Relaxed crystal structures

Re2SeS3 (P-1), relaxed in r2SCAN:
{"group": "P-1", "cell": {"a": 6.455, "b": 6.599, "c": 6.791, "alpha": 91.18, "beta": 103.58, "gamma": 118.95}, "sites": [["Re", "2i", 0.0118, 0.2079, 0.0022], ["Re", "2i", 0.4369, 0.188, 0.0076], ["Se", "2i", 0.2495, 0.6306, 0.2036], ["S", "2i", 0.239, 0.8547, 0.7662], ["S", "2i", 0.2352, 0.1083, 0.2681], ["S", "2i", 0.2826, 0.3954, 0.7983]]}

BaMg2S3 (Cmcm), relaxed in r2SCAN:
{"group": "Cmcm", "cell": {"a": 9.161, "b": 11.991, "c": 5.712}, "sites": [["Ba", "4c", 0, 0.7102, 0.25], ["Mg", "8e", 0.1714, 0, 0], ["S", "4c", 0, 0.1063, 0.25], ["S", "8g", 0.2928, 0.872, 0.25]]}
